Relaxed surfaces of BaAlF5 (P212121)

Miller indices refer to the conventional cell with roughly a = 4.9 Å, b = 5.6 Å, c = 13.7 Å. A slab's termination, or an adsorbate's site, needn't be the most stable one. Unless it was free, the lattice is the bulk crystal's, which may come from another functional.

A (110) slab (12 Al, 12 Ba and 60 F atoms), relaxed in r2SCAN:
84
Lattice="7.4424 0 0 0 13.6946 0 0 0 26.8986" pbc="T T F"
F 1.858 8.801 8.094
F 0.331 11.341 8.069
F 3.494 6.66 8.478
F 5.366 11.639 8.5
F 3.668 0.224 8.655
F 5.333 2.318 9.032
F 0.615 13.591 9.004
Al 6.786 12.413 9.099
F 0.245 4.505 9.191
Ba 6.806 8.965 9.181
F 4.162 9.134 9.195
Ba 2.803 11.536 9.257
Al 2.778 7.978 9.376
F 1.207 6.94 9.658
F 2.924 2.332 9.948
F 6.228 6.489 9.944
Al 4.301 1.194 9.958
F 5.81 13.66 9.983
Ba 4.211 4.748 10.217
Ba 0.305 2.166 10.396
Al 0.254 5.658 10.513
F 1.963 9.248 10.487
F 7.202 11.422 10.462
F 3.463 7.271 10.885
F 3.404 13.676 11.132
F 1.721 4.901 11.201
F 5.012 1.986 11.414
F 6.717 4.503 11.517
F 4.502 11.384 11.58
F 6.156 8.866 11.755
F 0.247 6.802 12.053
F 2.108 11.691 12.117
F 0.463 0.289 12.324
Al 3.58 12.562 12.616
F 2.001 2.333 12.688
Ba 3.39 9.021 12.84
F 4.143 4.598 12.892
Ba 6.963 11.552 13.059
F 5.059 13.421 13.07
F 5.353 6.897 13.235
Al 6.847 8 13.166
F 0.799 9.126 13.211
F 2.615 0.05 13.664
Al 1.121 1.152 13.733
F 7.169 2.279 13.688
Ba 1.006 4.704 13.84
F 2.909 6.574 13.829
F 3.826 11.445 14.007
Ba 4.578 2.173 14.058
F 5.967 9.181 14.21
Al 4.388 5.715 14.282
F 0.063 7.136 14.574
F 5.861 4.843 14.781
F 0.279 13.65 14.846
F 1.812 2.019 15.144
F 3.467 4.537 15.318
F 1.252 11.351 15.382
F 2.957 8.833 15.485
F 6.247 11.748 15.697
F 4.565 6.829 15.767
F 4.505 0.424 16.014
F 6.006 2.4 16.412
F 0.767 4.575 16.437
Al 0.272 12.506 16.385
Ba 0.221 9.013 16.503
Ba 3.758 11.595 16.682
F 2.158 6.812 16.916
Al 3.667 8.041 16.941
F 5.045 9.18 16.95
F 1.741 13.336 16.955
F 6.762 0.093 17.241
Al 5.19 1.131 17.522
Ba 5.165 4.689 17.642
Ba 1.162 2.118 17.718
F 3.806 2.286 17.704
F 0.281 11.352 17.708
Al 1.182 5.566 17.799
F 7.353 6.744 17.895
F 2.636 9.165 17.867
F 4.301 7.072 18.244
F 2.603 4.791 18.399
F 4.474 13.507 18.42
F 6.111 1.954 18.804
F 0.195 4.494 18.829

A (001) slab (4 Al, 4 Ba and 20 F atoms), relaxed in r2SCAN:
28
Lattice="4.8731 0 0 0 5.6251 0 0 0 27.254" pbc="T T F"
F 3.157 2.502 7.882
F 0.551 3.674 7.931
Ba 1.088 0.921 8.192
F 3.408 5.163 8.181
Al 3.965 3.663 8.956
F 4.586 2.273 9.92
F 2.537 3.707 10.173
F 0.104 4.757 10.188
F 2.156 0.576 10.504
Al 1.538 4.755 11.347
F 0.978 3.301 12.211
Ba 3.542 1.912 12.359
F 0.698 0.223 12.504
F 2.937 4.761 12.494
F 1.937 1.949 14.76
F 4.175 3.035 14.75
Ba 1.331 4.725 14.895
F 3.895 0.488 15.043
Al 3.335 1.942 15.907
F 2.717 3.389 16.75
F 2.336 0.894 17.081
F 4.769 1.945 17.066
F 0.288 5.086 17.334
Al 0.908 0.85 18.298
F 1.465 2.351 19.073
Ba 3.785 3.734 19.062
F 4.322 0.862 19.323
F 1.717 5.314 19.372

A (111) slab (12 Al, 12 Ba and 60 F atoms), relaxed in r2SCAN with the first 34 atoms held:
84
Lattice="7.4424 0 0 3.1908 14.1812 0 0 0 27.7139" pbc="T T F"
F 3.24 5.389 11.816
F 6.669 2.708 11.881
F 1.679 7.442 12.016
F 8.24 11.865 12.029
F 2.038 0.271 12.313
F 7.062 9.678 12.39
F 5.802 11.981 12.7
F 7.756 4.806 12.883
Al 4.316 13.066 13.032
F 4.098 2.393 13.112
F 6.142 6.855 13.147
F 7.181 0.007 13.233
F 4.49 9.333 13.612
Ba 7.779 13.941 13.665
F 3.404 11.65 13.798
F 5.358 4.541 13.999
Ba 3.38 6.721 14.148
Ba 1.013 2.243 14.158
F 9.549 9.451 14.221
Al 6.844 5.646 14.256
F 2.919 4.104 14.522
F 8.23 6.718 14.645
F 5.017 13.556 14.598
Al 4.391 3.137 14.72
Al 3.577 10.171 14.929
F 5.862 2.159 14.971
Ba 6.956 9.116 14.966
F 7.92 11.62 15.014
F 3.478 1.751 15.438
F 7.491 4.432 15.373
F 5.931 6.485 15.573
F 5.049 10.908 15.585
F 3.871 8.721 15.946
F 9.48 13.496 15.87
F 5.065 1.344 8.933
F 8.852 13.153 9.159
F 2.728 0.588 9.298
F 3.432 5.628 9.376
F 7.384 3.263 9.568
F 1.794 7.77 9.6
Al 7.482 14.072 9.647
F 7.771 10.234 10.119
Ba 0.171 0.718 10.154
F 6.597 12.597 10.236
F 8.522 5.48 10.466
Ba 4.18 3.332 10.585
Al 2.609 6.568 10.611
Ba 6.671 7.713 10.674
F 5.294 10.338 10.709
F 6.128 5.051 10.903
F 3.997 7.689 10.951
Al 7.603 4.072 11.134
F 4.806 0.485 11.199
Al 6.771 11.114 11.32
F 1.633 3.083 11.44
Ba 2.693 10.028 11.406
F 3.656 12.588 11.442
F 2.657 11.019 16.258
F 4.596 3.827 16.443
F 0.739 1.45 16.59
Al 8.581 12.079 16.625
F 3.007 5.856 16.681
F 7.183 13.189 16.926
Ba 4.542 12.96 17.21
F 8.663 8.242 17.281
F 7.745 10.643 17.311
F 2.191 3.508 17.533
F 6.219 8.537 17.474
Ba 5.302 1.309 17.715
Ba 7.628 5.814 17.706
Al 3.677 4.686 17.882
Al 1.252 2.088 18.131
F 9.404 12.595 18.107
F 5.037 5.78 18.228
F 2.692 1.149 18.374
F 7.407 3.192 18.504
Ba 3.713 8.133 18.471
Al 7.585 9.173 18.571
F 0.324 0.798 18.92
F 4.307 3.402 18.89
F 2.638 5.545 19.057
F 9.14 9.633 19.285
F 6.368 10.078 19.416
F 7.479 7.65 19.479

A (111) slab (12 Al, 12 Ba and 60 F atoms), relaxed in r2SCAN with the first 31 atoms held:
84
Lattice="7.4424 0 0 3.1908 14.1812 0 0 0 26.5466" pbc="T T F"
F 2.038 0.271 11.457
F 7.062 9.678 11.533
F 5.802 11.981 11.844
F 7.756 4.806 12.026
Al 4.316 13.066 12.175
F 4.098 2.393 12.256
F 6.142 6.855 12.291
F 7.181 0.007 12.377
F 4.49 9.333 12.756
Ba 7.779 13.941 12.808
F 3.404 11.65 12.942
F 5.358 4.541 13.142
Ba 1.013 2.243 13.301
Ba 3.38 6.721 13.291
Al 6.844 5.646 13.399
F 9.549 9.451 13.365
F 2.919 4.104 13.665
F 5.017 13.556 13.741
F 8.23 6.718 13.788
Al 4.391 3.137 13.863
F 5.862 2.159 14.114
Ba 6.956 9.116 14.11
Al 3.577 10.171 14.073
F 7.92 11.62 14.157
F 7.491 4.432 14.517
F 3.478 1.751 14.581
F 5.931 6.485 14.716
F 5.049 10.908 14.729
F 9.48 13.496 15.014
F 3.871 8.721 15.09
F 2.611 11.024 15.4
F 5.113 1.382 8.109
F 8.882 13.18 8.285
F 2.769 0.605 8.425
F 3.471 5.576 8.507
F 7.59 3.273 8.697
F 1.809 7.728 8.673
Al 7.518 14.094 8.793
Ba 0.212 0.72 9.285
F 7.813 10.24 9.275
F 6.634 12.615 9.375
F 8.627 5.508 9.697
Al 2.718 6.611 9.702
Ba 4.21 3.354 9.768
Ba 6.751 7.718 9.792
F 5.33 10.37 9.824
F 4.104 7.76 9.856
F 6.213 5.045 9.97
Al 7.681 4.079 10.269
F 4.828 0.493 10.351
Ba 2.758 10.065 10.52
Al 6.796 11.127 10.464
F 3.665 12.596 10.577
F 1.703 3.119 10.672
F 6.707 2.707 10.966
F 3.407 5.541 10.99
F 1.896 7.542 11.109
F 8.255 11.883 11.169
F 4.614 3.844 15.58
F 0.716 1.51 15.759
F 2.981 5.828 15.821
Al 8.588 12.122 15.756
F 7.173 13.179 16.058
F 8.799 8.18 16.372
F 7.76 10.655 16.559
Ba 4.558 12.773 16.573
F 2.223 3.499 16.711
F 6.334 8.689 16.656
Ba 5.327 1.303 16.837
Ba 7.688 5.696 16.866
Al 3.708 4.72 17.031
Al 1.285 2.059 17.299
F 5.069 5.843 17.345
F 9.336 12.623 17.275
Al 7.835 9.095 17.512
F 2.734 1.154 17.571
F 7.471 3.192 17.74
Ba 3.89 8.336 17.654
F 4.745 10.654 17.84
F 4.387 3.452 18.027
F 0.344 0.782 18.087
F 2.653 5.547 18.215
F 9.13 9.68 18.462
F 7.409 7.831 18.623

A (122) slab (20 Al, 20 Ba and 100 F atoms), relaxed in r2SCAN with the first 59 atoms held:
140
Lattice="11.253 0 0 -2.8118 14.5353 0 0 0 29.1607" pbc="T T F"
F 6.362 9.022 12.189
F 5.473 11.43 12.245
F 6.652 4.15 12.38
F 2.322 11.646 12.49
Al 5.392 2.819 12.634
F 4.184 1.5 12.905
F 1.338 1.395 13.248
F 6.619 1.672 13.235
Al 8.069 5.068 13.184
Al 5.154 9.874 13.232
Ba 9.333 1.52 13.273
F 6.907 13.094 13.675
Ba -1.408 13.231 13.679
F 3.685 13.284 13.956
F 9.347 5.955 14.079
F 1.198 13.218 14.093
F 6.861 5.92 14.227
F 4.987 8.341 14.152
Ba 8.245 8.454 14.212
Al 2.477 11.965 14.226
F 8.224 3.724 14.329
F 3.639 5.595 14.325
F -0.293 8.548 14.337
F 3.894 10.745 14.27
F -0.075 3.135 14.377
F 5.073 3.402 14.382
Ba 0.701 5.704 14.408
F 6.4 10.404 14.376
F 2.141 8.206 14.485
F 1.253 10.613 14.54
F 2.431 3.333 14.675
F -1.899 10.83 14.785
Al 1.171 2.003 14.929
F -0.037 0.684 15.2
F 8.371 0.579 15.543
F 2.398 0.856 15.53
Al 3.848 4.252 15.479
Al 0.934 9.058 15.527
Ba 5.113 0.704 15.568
F 2.687 12.278 15.97
Ba 5.624 12.414 15.974
F -0.536 12.467 16.251
F 5.127 5.139 16.374
F 0.766 7.525 16.447
F 8.231 12.401 16.388
F 2.64 5.103 16.522
Ba 4.024 7.638 16.507
Al -1.743 11.148 16.522
F 4.004 2.908 16.624
F -0.582 4.779 16.62
F 6.739 7.731 16.632
F -0.327 9.929 16.565
F 6.957 2.319 16.672
F 0.852 2.585 16.677
Ba 7.733 4.888 16.703
F 2.18 9.587 16.671
F 9.174 7.39 16.78
F 8.285 9.797 16.835
F 9.464 2.517 16.97
F 9.981 2.924 8.692
F 1.268 0 9.065
Ba 9.986 0.433 9.353
F 3.635 0.451 9.532
F 0.742 7.101 9.609
F 8.481 4.853 9.695
F 2.208 4.823 9.797
F 8.362 9.918 9.761
F 1.099 12.562 9.759
Al -0.27 13.596 9.831
F -1.445 12.215 9.892
Ba 9.391 7.372 10.006
F -0.435 9.762 10.054
F 6.559 12.601 10.134
F -0.354 4.923 10.194
Al 9.597 3.631 10.273
F 8.505 2.24 10.631
Al 1.165 5.836 10.779
Al -1.782 10.657 10.879
F 5.517 2.173 10.986
F -0.35 2.475 10.98
Ba 2.353 2.466 10.995
F 2.501 6.847 11.468
F -0.325 14.082 11.494
Ba 2.737 14.109 11.457
F 7.908 14.116 11.686
F 5.391 14.026 11.76
F 0.017 6.785 11.934
F 8.148 11.571 11.879
Al 6.686 12.717 11.897
F 7.847 6.428 12.019
F 9.344 9.165 11.957
Ba 1.253 9.265 11.953
F 4.175 4.002 12.092
F 9.256 4.217 12.068
F 1.327 4.641 12.121
F 3.875 9.295 12.13
F -0.597 11.292 12.073
Ba 4.952 6.587 12.223
F 5.051 10.044 17.144
Al 8.204 1.211 17.239
F 4.167 14.403 17.513
F 1.193 14.31 17.712
Al -0.414 3.441 17.844
Ba -1.95 14.444 17.805
F 9.408 0.037 17.877
Al 7.97 8.28 17.858
F -1.467 11.473 18.236
Ba 1.287 11.536 18.234
F 2.417 7.156 18.478
F 6.269 11.81 18.456
F 0.897 4.334 18.658
Ba -0.126 6.78 18.748
F 9.624 4.382 18.759
F 7.681 6.726 18.779
F 3.795 11.51 18.782
F -0.199 2.039 18.877
F 6.35 3.91 18.887
F 6.713 9.171 18.862
Al 5.267 10.347 18.897
F 7.861 1.786 18.973
Ba 3.435 4.031 18.963
F 9.289 8.632 18.977
F 4.647 6.421 19.124
F 4.133 8.936 19.224
F 5.226 1.563 19.26
Al 3.997 0.253 19.383
F 2.769 1.477 19.435
F -0.075 13.581 19.697
Ba 4.961 13.536 20.016
F 2.35 13.683 20.046
Al 3.278 7.456 20.061
Al 6.624 2.617 20.151
F 1.899 8.415 20.53
F 2.626 5.881 20.611
F 5.418 10.867 20.564
Ba 6.421 5.919 20.856
F 5.226 3.435 20.99
F 7.736 3.682 20.989
F 6.853 1.21 21.172
F 4.448 7.526 21.38

A (121) slab (20 Al, 20 Ba and 100 F atoms), relaxed in r2SCAN with the first 56 atoms held:
140
Lattice="11.253 0 0 4.2206 13.9095 0 0 0 28.787" pbc="T T F"
Al 13.73 13.56 12.024
Al 8.069 6.586 12.134
F 3.894 12.364 12.268
F 4.184 3.021 12.447
F 6.4 12.045 12.429
F 4.987 9.974 12.548
Ba 8.245 10.095 12.589
F 12.506 12.278 12.556
F 6.619 3.245 12.745
F 10.96 10.208 12.697
F 1.338 2.974 12.803
Ba 9.333 3.101 12.807
F 9.354 12.532 12.762
F 9.347 7.608 12.87
F 13.394 9.895 12.899
F 6.861 7.598 13.022
F 3.639 7.294 13.172
Ba 11.954 7.415 13.236
F 8.224 5.449 13.485
F 11.178 4.876 13.63
F 5.073 5.14 13.591
F 9.719 0.247 13.692
Ba 1.404 0.382 13.674
Al 12.187 10.907 13.787
F 6.497 0.48 13.938
F 2.431 5.121 13.89
F 4.01 0.438 14.084
Al 1.171 3.85 14.361
Al 9.51 13.133 14.422
Al 3.848 6.159 14.532
F 10.926 11.937 14.667
F 11.216 2.594 14.845
F 13.433 11.618 14.827
F 12.019 9.547 14.946
Ba 4.024 9.668 14.987
F 8.285 11.852 14.954
F 2.398 2.818 15.143
F 6.739 9.781 15.095
F 8.371 2.547 15.201
Ba 5.113 2.675 15.205
F 5.133 12.106 15.16
F 5.127 7.182 15.268
F 9.174 9.469 15.297
F 2.64 7.171 15.42
F 10.671 6.867 15.57
Ba 7.733 6.988 15.634
F 4.004 5.023 15.883
F 6.957 4.45 16.028
F 12.105 4.713 15.989
F 9.719 13.73 16.09
Ba 12.657 13.865 16.072
Al 7.966 10.481 16.185
F 2.276 0.053 16.336
F 9.464 4.694 16.288
F 11.043 0.011 16.482
Al 8.203 3.424 16.759
F 8.353 10.482 7.87
F 1.536 0.088 8.074
F 10.235 3.664 8.105
F 10.753 10.815 8.214
F 11.995 8.062 8.268
Ba 9.4 8.131 8.605
F 8.579 5.655 8.68
F 2.285 5.903 8.812
Al 9.268 11.529 8.908
Ba 10.41 1.262 8.985
F 3.728 1.285 9.147
F 7.854 12.601 9.143
F 10.964 5.965 9.215
Al 9.708 4.599 9.525
Al 2.466 0.105 9.567
Al 12.457 7.003 9.624
F 10.29 12.796 9.569
F 1.367 1.488 10.038
F 8.645 3.267 10.052
F 2.496 8.17 10.131
Ba 12.498 10.533 10.24
F 5.434 12.738 10.194
F 9.349 10.429 10.266
F 13.578 12.994 10.315
F 5.514 3.425 10.412
Ba 2.435 3.745 10.393
F 3.899 10.589 10.357
F 10.987 3.761 10.503
F 11.27 8.112 10.605
F 6.408 10.266 10.575
F 7.858 7.734 10.748
Ba 4.947 7.932 10.952
F 12.657 6.078 11.146
F 9.245 5.566 11.155
F 3.073 0.216 11.259
Ba 5.58 0.896 11.254
F 4.223 5.409 11.251
Al 5.184 11.349 11.334
F 6.666 5.575 11.492
F 10.681 0.92 11.568
F 8.198 0.817 11.686
Al 5.423 4.284 11.943
Al 5.266 12.702 16.84
Al 10.842 5.774 17.005
F 6.714 11.512 17.058
F 6.971 2.144 17.236
F 9.178 11.194 17.267
F 4.083 11.414 17.346
F 3.927 2.143 17.447
F 7.776 9.143 17.394
Ba 11.105 9.291 17.4
Ba 0.847 2.286 17.534
F 12.189 11.71 17.48
F 9.411 2.363 17.569
F 4.921 9.012 17.601
F 13.765 9.359 17.552
F 9.611 6.828 17.749
F 12.161 6.794 17.67
F 6.392 6.337 17.982
Ba 3.476 6.603 18.001
F 11.06 4.556 18.25
Ba 8.301 13.444 18.342
F 7.879 4.234 18.387
F 5.561 13.325 18.462
F 5.271 4.066 18.64
Al 3.759 10.102 18.639
F 13.299 13.631 18.621
F 10.813 13.383 18.845
F 2.823 4.166 18.901
Al 3.978 2.882 19.024
Al 12.271 12.215 19.223
Al 6.638 5.184 19.414
F 13.792 11.151 19.443
F 2.681 1.801 19.55
Ba 6.523 8.481 19.628
F 5.161 10.656 19.56
F 11.204 10.857 19.595
F 3.672 8.658 19.709
F 5.116 1.819 19.809
Ba 7.752 1.613 19.855
F 5.255 6.115 20.118
F 7.785 6.308 20.112
F 6.822 3.939 20.637
F 12.312 13.013 20.797

A (011) slab (12 Al, 12 Ba and 60 F atoms), relaxed in r2SCAN:
84
Lattice="4.8731 0 0 0 14.8048 0 0 0 31.05" pbc="T T F"
F 3.206 11.639 7.881
F 4.562 9.475 8.366
Ba 3.815 14.081 8.368
F 0.148 1.556 8.492
F 3.882 4.549 8.785
F 0.545 12.058 8.996
Al 4.043 10.902 9.246
Ba 3.599 7.175 9.267
F 1.659 14.733 9.529
F 2.263 2.56 9.703
F 2.59 9.865 9.842
Al 0.85 1.492 10.11
F 1.887 5.195 10.101
F 1.052 7.87 10.227
Al 3.24 4.021 10.323
F 3.415 12.263 10.345
F 4.348 0.341 10.658
F 4.685 2.885 10.695
F 0.152 10.275 10.756
F 4.117 5.442 11.144
Al 1.582 9.254 11.264
Ba 1.118 12.932 11.64
F 2.975 8.172 11.721
F 1.468 1.16 11.765
F 2.64 3.633 11.97
F 2.19 10.573 12.272
Ba 1.367 5.908 12.622
F 0.718 8.578 12.683
F 3.17 13.702 13.103
Ba 3.766 1.575 13.186
F 4.633 11.719 13.594
F 0.232 3.815 13.797
F 3.912 6.387 13.983
F 0.53 14.132 14.113
Ba 3.571 9.331 14.236
Al 4.01 13.069 14.562
F 1.723 2.059 14.793
F 2.302 4.637 15.025
F 2.583 11.995 15.047
F 1.928 7.179 15.205
Al 0.877 3.514 15.416
F 0.994 10.005 15.482
Al 3.314 6.104 15.634
F 3.431 14.418 15.569
F 4.364 2.439 15.845
F 4.739 4.98 16.025
F 0.146 12.428 16.003
F 4.16 7.559 16.257
Al 1.574 11.353 16.488
Ba 1.135 0.287 16.814
F 2.967 10.29 16.937
F 1.475 3.23 17.067
F 2.668 5.803 17.253
F 2.196 12.703 17.456
Ba 1.33 8.043 17.864
F 0.733 10.721 17.947
F 3.155 1.04 18.367
Ba 3.803 3.71 18.428
F 4.627 13.849 18.778
F 0.204 5.985 19.08
F 0.538 1.445 19.329
F 3.905 8.458 19.285
Ba 3.554 11.49 19.41
Al 4.018 0.363 19.786
F 1.68 4.176 19.906
F 2.589 14.148 20.294
F 2.249 6.733 20.355
F 1.911 9.276 20.392
Al 0.804 5.597 20.727
F 0.978 12.159 20.705
F 3.489 1.748 20.823
F 4.324 4.423 20.949
Al 3.286 8.126 20.94
F 0.154 14.557 21.208
F 4.699 7.057 21.347
F 4.095 9.69 21.521
Ba 1.163 2.443 21.783
Al 1.606 13.521 21.804
F 2.981 12.364 22.054
F 1.445 5.068 22.265
F 2.585 8.062 22.558
F 2.125 0.143 22.684
Ba 1.379 10.342 22.682
F 0.77 12.783 23.169

A (100) slab (12 Al, 12 Ba and 60 F atoms), relaxed in r2SCAN:
84
Lattice="5.6251 0 0 0 13.6946 0 0 0 31.4664" pbc="T T F"
F 0.743 2.563 8.042
F 0.128 0.052 8.477
F 4.639 6.66 8.773
F 0.05 9.216 8.854
Al 0.7 1.408 9.356
Ba 0.759 4.814 9.532
F 3.274 8.906 9.566
Ba 4.788 11.494 9.764
Al 4.804 8.056 9.856
F 2.138 2.133 10.006
F 5.114 2.354 10.166
F 1.944 11.571 10.171
F 0.696 7.261 10.474
F 0.829 0.138 10.792
F 3.377 13.51 10.984
F 3.821 7.016 11.151
F 2.713 4.67 11.3
F 4.998 9.27 11.277
Al 1.969 12.64 11.628
F 5.177 4.902 11.874
Ba 1.975 9.022 11.929
Ba 3.616 2.173 12.232
F 0.568 11.706 12.232
Al 3.668 5.737 12.395
F 3.117 11.478 12.408
F 0.811 2.354 12.786
F 2.202 6.524 13.006
F 1.952 0.054 13.126
F 5.051 0.277 13.488
F 4.715 6.776 13.551
F 3.554 4.489 13.702
F 0.265 9.113 14.028
Al 0.812 1.154 14.141
F 3.357 8.881 14.306
Ba 0.857 4.711 14.429
Ba 4.732 11.518 14.549
F 2.236 2.032 14.767
Al 4.793 8.012 14.912
F 5.326 2.27 15.009
F 1.991 11.363 15.175
F 0.864 13.643 15.533
F 0.57 7.136 15.557
F 3.677 6.899 15.933
F 3.382 13.406 15.909
F 4.804 9.179 16.292
F 2.514 4.577 16.457
Al 1.98 12.53 16.554
F 5.049 4.815 16.699
Ba 1.92 9.024 16.918
Ba 3.67 2.137 17.037
F 0.545 11.661 17.161
Al 3.625 5.693 17.325
F 3.078 11.428 17.439
F 0.742 2.358 17.764
F 1.903 0.072 17.916
F 2.238 6.571 17.978
F 4.764 6.793 18.34
F 5.014 0.324 18.461
F 3.624 4.493 18.681
Al 0.855 1.111 19.072
F 0.304 9.064 19.058
Ba 0.804 4.675 19.234
F 3.381 8.836 19.234
Ba 4.788 11.52 19.538
F 2.365 1.945 19.592
Al 4.781 7.902 19.838
F 5.526 2.177 20.166
F 2.185 11.272 20.19
F 1.008 13.525 20.315
F 0.565 7.032 20.482
F 3.641 6.709 20.674
F 3.508 13.281 20.992
F 2.302 4.493 21.301
F 4.757 8.971 21.295
F 4.951 4.715 21.461
Al 1.992 12.486 21.611
Ba 1.975 9.048 21.702
Ba 3.572 2.033 21.934
F 0.461 11.636 21.9
Al 3.512 5.439 22.11
F 2.863 11.326 22.613
F 1.826 0.187 22.694
F 2.941 6.795 22.989
F 3.556 4.284 23.425

A (211) slab (20 Al, 20 Ba and 100 F atoms), relaxed in r2SCAN with the first 57 atoms held:
140
Lattice="12.2603 0 0 -5.1617 13.8759 0 0 0 28.0482" pbc="T T F"
F 4.729 8.179 11.766
Ba 1.586 5.992 11.889
F -2.869 7.933 12.039
F 2.993 3.335 12.093
Al 8.611 0.127 12.193
Al 1.441 2.472 12.267
F 6.351 6.194 12.313
F -1.375 10.313 12.341
F -0.096 1.598 12.389
F -1.278 5.949 12.509
Al 0.177 9.44 12.451
F 1.714 8.573 12.614
F 4.802 12.934 12.696
F 7.985 3.763 13.025
Ba 3.492 10.553 12.999
F 4.486 1.175 13.137
F 3.914 6.067 13.13
F 9.149 1.494 13.318
F 0.753 3.788 13.276
Al 5.266 7.24 13.267
F 7.964 10.727 13.283
F -2.266 13.02 13.322
F 2.365 13.314 13.43
F 0.731 10.783 13.528
Ba 5.224 3.713 13.601
F 6.672 8.438 13.561
F 2.044 1.529 13.74
Ba 7.13 13.258 13.896
F -0.433 8.539 13.972
Ba 8.685 6.353 14.096
F 4.23 8.294 14.245
F 10.091 3.695 14.3
Al 3.45 0.487 14.4
Al 8.539 2.833 14.473
F 1.19 6.554 14.52
F 5.723 10.674 14.548
F 7.003 1.959 14.595
F 5.821 6.309 14.716
Al 7.275 9.801 14.658
F 8.812 8.933 14.82
F -0.36 13.294 14.903
F 2.824 4.124 15.232
Ba -1.67 10.913 15.205
F 11.585 1.535 15.344
F -1.247 6.427 15.337
F 3.987 1.855 15.525
F 7.851 4.148 15.482
Al 0.105 7.6 15.474
F 2.802 11.087 15.489
F 4.832 13.38 15.529
F -2.797 13.674 15.637
F 7.829 11.144 15.735
Ba 0.062 4.073 15.807
F 1.51 8.798 15.768
F 9.143 1.889 15.947
Ba 1.968 13.618 16.103
F 6.666 8.899 16.179
F 4.993 5.986 7.849
F 2.746 4.935 8.051
F 2.444 0.522 8.704
F 6.034 3.056 8.711
Al 3.57 6.281 8.812
F 5.768 10.091 8.804
F -4.267 12.151 9.009
F 4.409 7.851 9.243
Ba 3.335 2.782 9.312
F 2.124 6.931 9.45
F 0.022 0.608 9.53
F -2.392 7.835 9.636
Ba 6.828 5.671 9.717
Ba 5.429 12.489 9.753
F 5.514 0.94 9.866
Al -3.668 13.573 9.943
F 8.175 2.996 9.951
Al 6.641 2.231 10.162
F 4.097 5.375 10.226
F -0.732 5.764 10.169
F 6.765 8.198 10.183
Al 5.241 9.149 10.197
F 3.798 10.138 10.39
F -2.238 12.592 10.456
Ba -3.545 10.11 10.75
F 0.909 3.389 10.794
F 9.641 0.845 10.925
F 9.087 5.655 10.902
Al -1.808 6.901 10.998
F 2.086 1.13 11.143
F 5.754 3.364 11.119
F 0.782 10.411 11.094
F 2.875 12.756 11.053
F 6.052 10.371 11.302
F -4.609 12.838 11.345
Ba 10.477 3.408 11.416
F -0.406 8.063 11.387
F 7.234 1.251 11.57
Ba 0.02 12.807 11.736
Ba 3.546 6.729 16.299
F 4.994 4.032 16.45
F -0.94 8.671 16.454
Al 10.522 0.848 16.635
F 0.557 11.192 16.633
Al 3.401 3.242 16.689
F 8.336 6.98 16.737
F 1.822 2.4 16.847
Al 2.033 10.174 16.901
F 0.628 6.688 16.957
F 3.547 9.265 17.155
F 6.738 13.7 17.207
Ba 5.37 11.264 17.351
F 6.471 1.773 17.6
F 5.892 6.707 17.553
F 10.967 2.259 17.69
F -1.679 4.645 17.666
F 2.834 4.601 17.672
Al 7.172 7.935 17.745
F -2.143 11.414 17.705
F 9.434 0.112 17.8
F -0.353 13.737 17.772
F 8.605 9.247 17.992
F 2.65 11.533 17.961
F 3.971 2.248 18.075
Ba 7.084 4.275 18.118
F 1.194 9.484 18.32
Ba 1.986 0.287 18.367
Ba -1.708 7.176 18.483
F 6.168 9.052 18.624
F 7.646 11.463 18.843
Al 5.363 1.256 18.939
Al -3.09 10.67 18.964
Al 10.768 3.569 19.095
F 7.913 7.031 19.114
F 9.141 3.171 19.38
Ba 0.179 11.728 19.352
F 6.52 0.079 19.588
F -0.126 2.815 19.74
F -1.917 9.578 19.681
F 5.809 2.718 19.787
F 4.058 0.628 19.982
F -1.398 5.062 20.019
F -2.518 11.927 20.069
